Relaxed surfaces of Ce3P4O16 (P-1)

Miller indices refer to the conventional cell with roughly a = 9.7 Å, b = 9.7 Å, c = 6.4 Å, alpha = 80.4°, beta = 99.6°, gamma = 88.4°. A slab's termination, or an adsorbate's site, needn't be the most stable one. Unless it was free, the lattice is the bulk crystal's, which may come from another functional.

A (110) slab with H added as an adsorbate (Ce12HO64P16, net moment 1 μB), relaxed in r2SCAN+U with the first 26 atoms held:
93
Lattice="6.3321 0 0 -2.8509 13.1441 0 0 0 29.0415" pbc="T T F"
O 3.034 7.15 6.089
O 0.84 0.776 6.414
O -2.026 9.35 6.528
O -0.762 7.175 6.771
P 4.194 7.85 6.831
O 3.001 11.828 6.972
P 6.086 0.138 7.309
O 4.785 0.939 7.273
O 2.772 3.047 7.629
O 1.513 9.631 7.568
Ce 2.633 0.872 7.683
Ce 1.35 7.244 7.674
O -0.026 11.728 7.878
O 1.306 5.05 8.082
O 3.604 7.846 8.283
Ce 3.74 10.308 8.529
P 0.612 10.467 8.522
O 0.406 0.154 8.735
P 1.925 3.796 8.695
O -0.539 9.556 8.927
O 0.885 2.757 9.168
O 1.541 10.852 9.68
O 1.51 7.654 9.828
O 2.848 4.182 9.857
O 2.842 1.032 9.99
O 3.436 9.205 10.467
P 2.637 7.931 10.849
O -1.872 11.762 10.781
Ce 0.589 1.245 10.899
O -0.632 5.001 11.009
O 3.527 6.721 11.04
O 4.739 2.365 11.107
P 3.807 1.149 11.216
O 1.913 13.093 11.259
O -0.301 9.896 11.647
O 1.119 3.306 11.871
Ce 3.597 4.665 11.852
P -1.3 11.005 11.995
P 0.309 4.582 12.132
Ce 1.75 10.769 12.142
O 1.982 8.342 12.203
O 2.854 1.315 12.393
O 1.371 5.631 12.492
O -0.333 11.943 12.78
O 3.855 10.599 12.887
O 0.426 0.61 13.19
O -0.7 4.32 13.292
O -0.59 7.44 13.679
O 3.577 6.143 13.786
O 1.857 12.449 13.995
O 3.194 3.633 14.193
P 5.75 0.374 14.333
Ce 1.541 7.364 14.298
O 1.369 9.821 14.261
Ce 2.501 0.263 14.57
O 4.9 1.62 14.614
P 4.537 7.089 14.553
O 3.582 8.239 14.87
O 1.207 4.968 15.209
P 2.166 3.777 15.308
O 1.26 2.543 15.393
O -0.295 11.343 15.43
Ce 5.376 3.751 15.489
O -2.524 13.136 15.513
P 0.704 10.217 15.607
O -1.274 6.367 15.83
O 0.056 8.864 15.986
O 3.056 3.908 16.597
O 3.276 0.621 16.678
O 1.761 10.585 16.67
H 6.093 0.912 16.754
O 1.737 7.037 16.804
O 5.551 1.547 17.31
O 3.676 8.572 17.569
P 4.2 0.911 17.842
O -0.892 4.275 17.827
P 2.606 7.55 17.946
Ce -0.561 7.746 17.882
O -0.372 10.14 18.224
O 3.352 6.377 18.63
O 1.701 12.811 18.647
O 3.604 1.975 18.766
Ce 3.213 4.11 18.856
O 1.639 8.317 18.896
Ce 1.931 10.65 18.868
P -0.195 4.584 19.19
O 0.19 6.053 19.186
O 1.072 3.746 19.39
P -0.94 10.096 19.688
O -2.293 10.81 19.784
O -1.103 8.587 19.93
O 5.005 4.274 20.188
O 0.245 10.71 20.457
